Relaxed structures from a DFT study of C on Al's site at the intrinsic stacking fault on (111) in AlSb (F-43m)

They can include metastable forms, forms that only their symmetry keeps from distorting, and reference structures, such as a clean host or a free molecule. Many lattices were held, and may come from another functional. Learned potentials proposed many of the starting structures, and made any amorphous part.

A periodic cell with the fault and a point defect at one site (95 Al, 1 C and 96 Sb atoms, charge +1), relaxed in r2SCAN:
192
Lattice="13.1117 -7.5701 0 0 15.1401 0 0 0 28.5801" pbc="T T T"
Al 11.01 -3.841 0.011
Al 4.283 -0.043 0.011
Al 2.104 3.73 0.011
Al 10.935 3.885 0.011
Al 8.832 7.527 0.011
Al 2.179 11.455 0.011
Sb 0 -0.001 2.304
Sb 6.561 -3.788 2.661
Sb 10.92 -3.775 2.667
Sb 4.383 0.001 2.667
Sb 8.741 -0.001 2.657
Sb 2.193 3.795 2.667
Sb 6.552 3.782 2.661
Sb 10.921 3.773 2.667
Sb 0 7.575 2.661
Sb 4.371 7.57 2.657
Sb 8.729 7.571 2.667
Sb 2.191 11.343 2.668
Al 2.168 -1.252 3.447
Al 0.001 2.503 3.447
Al 10.944 6.318 3.447
Al 8.741 -5.046 3.561
Al 6.567 -1.269 3.558
Al 10.928 -1.249 3.558
Al 4.372 2.523 3.561
Al 8.73 2.517 3.558
Al 2.185 6.321 3.558
Al 6.545 6.301 3.558
Al 0.001 10.092 3.561
Al 4.383 10.087 3.558
Sb 2.148 -1.241 6.147
Sb 0 2.48 6.147
Sb 10.963 6.329 6.147
Sb 8.74 -5.047 6.23
Sb 6.554 -1.259 6.226
Sb 10.924 -1.265 6.226
Sb 4.371 2.523 6.23
Sb 8.745 2.523 6.226
Sb 2.187 6.305 6.226
Sb 6.557 6.311 6.226
Sb 0 10.093 6.23
Sb 4.367 10.093 6.226
Al 10.931 -6.311 7.101
Al 4.345 -2.509 7.075
Al 8.738 -2.524 7.122
Al 2.18 1.259 7.101
Al 6.557 1.264 7.122
Al 10.928 1.259 7.122
Al 0 5.017 7.075
Al 4.374 5.046 7.122
Al 8.767 5.061 7.075
Al 2.183 8.829 7.122
Al 6.554 8.834 7.122
Al 0 12.622 7.1
Sb 10.93 -6.311 9.778
Sb 4.354 -2.514 9.759
Sb 8.739 -2.523 9.793
Sb 2.18 1.259 9.778
Sb 6.556 1.263 9.793
Sb 10.926 1.261 9.793
Sb -0.001 5.029 9.759
Sb 4.371 5.047 9.793
Sb 8.756 5.056 9.759
Sb 2.184 8.831 9.793
Sb 6.554 8.833 9.793
Sb -0.001 12.622 9.778
Al 6.542 -3.777 10.674
Al 10.927 -3.788 10.683
Al -0.001 0 10.688
Al 4.366 0.001 10.683
Al 8.741 0 10.692
Al 2.183 3.782 10.683
Al 6.568 3.793 10.674
Al 10.928 3.789 10.683
Al -0.001 7.555 10.674
Al 4.37 7.57 10.692
Al 8.744 7.571 10.683
Al 2.182 11.359 10.683
Sb 6.549 -3.781 13.366
Sb 10.928 -3.784 13.374
Sb -0.001 0.001 13.376
Sb 4.368 -0.002 13.374
Sb 8.74 0.001 13.378
Sb 2.182 3.786 13.374
Sb 6.561 3.789 13.366
Sb 10.924 3.788 13.374
Sb -0.001 7.564 13.366
Sb 4.37 7.571 13.378
Sb 8.741 7.569 13.374
Sb 2.186 11.358 13.374
Al 10.924 -6.307 14.275
Al 4.37 -2.523 14.286
Al 8.737 -2.526 14.271
Al 2.185 1.263 14.275
Al 6.554 1.266 14.271
Al 10.929 1.261 14.271
Al -0.001 5.048 14.286
Al 4.372 5.045 14.271
Al 8.74 5.047 14.285
Al 2.18 8.832 14.271
Al 6.556 8.836 14.271
Al -0.001 12.616 14.275
Sb 10.924 -6.306 16.966
Sb 4.376 -2.526 16.98
Sb 8.74 -2.523 16.963
Sb 2.187 1.264 16.966
Sb 6.555 1.264 16.962
Sb 10.927 1.263 16.962
Sb 4.371 5.047 16.962
Sb 8.735 5.044 16.98
Sb 0 5.055 16.98
Sb 2.184 8.833 16.962
Sb 6.556 8.834 16.962
Sb 0 12.616 16.966
Al 6.566 -3.79 17.875
Al 10.924 -3.783 17.862
Al 0 0.001 17.851
Al 4.373 0.003 17.861
Al 8.741 0.001 17.854
Al 2.188 3.788 17.861
Al 6.545 3.78 17.875
Al 10.927 3.784 17.861
Al 0 7.583 17.875
Al 4.37 7.572 17.854
Al 8.739 7.573 17.861
Al 2.185 11.354 17.861
Sb 10.925 -3.778 20.544
Sb 0 0.001 20.53
Sb 4.376 0 20.543
Sb 8.741 0.001 20.534
Sb 2.187 3.792 20.543
Sb 10.922 3.782 20.543
Sb 4.371 7.571 20.534
Sb 8.735 7.57 20.544
Sb 2.19 11.352 20.544
Sb 6.579 -3.797 20.563
Sb 6.532 3.773 20.563
Sb 0 7.598 20.563
Al 2.187 -1.261 21.409
Al 6.563 -1.267 21.431
Al 10.928 -1.251 21.431
Al 0 2.526 21.409
Al 8.732 2.521 21.431
Al 2.183 6.32 21.431
Al 6.548 6.303 21.431
Al 10.925 6.309 21.409
Al 4.38 10.092 21.431
Al 8.769 -5.062 21.473
Al 4.343 2.509 21.472
Al 0 10.127 21.472
Sb 2.197 -1.267 24.091
Sb 6.57 -1.271 24.112
Sb 10.929 -1.245 24.112
Sb 0.001 2.538 24.091
Sb 8.727 2.518 24.112
Sb 2.184 6.326 24.112
Sb 6.544 6.3 24.112
Sb 10.916 6.303 24.091
Sb 4.386 10.088 24.112
Sb 8.793 -5.076 24.178
Sb 4.32 2.495 24.178
Sb 0 10.153 24.178
Al 11.01 -6.355 25.048
Al 4.382 -2.528 24.991
Al 8.76 -2.53 25.008
Al 2.104 1.215 25.047
Al 6.541 1.251 25.008
Al 10.925 1.281 25.008
Al 4.354 5.041 25.008
Al 8.731 5.042 24.991
Al 0.001 5.06 24.991
Al 6.572 8.822 25.008
Al 2.188 8.852 25.008
Al 0.001 12.713 25.048
Sb 8.798 -2.568 27.682
Sb 4.399 -2.539 27.667
Sb 6.49 1.235 27.682
Sb 10.938 1.333 27.682
Sb 4.315 5.003 27.682
Sb 8.714 5.031 27.667
Sb 0.001 5.079 27.667
Sb 6.624 8.805 27.682
Sb 2.175 8.903 27.682
Sb 11.216 -6.475 27.789
Sb 1.9 1.096 27.788
Sb 0.001 12.95 27.789
Al 6.588 -3.803 28.571
C 0.003 0.001 28.564
Al 8.742 0 28.568
Al 6.526 3.767 28.571
Al 0.001 7.606 28.571
Al 4.372 7.571 28.568
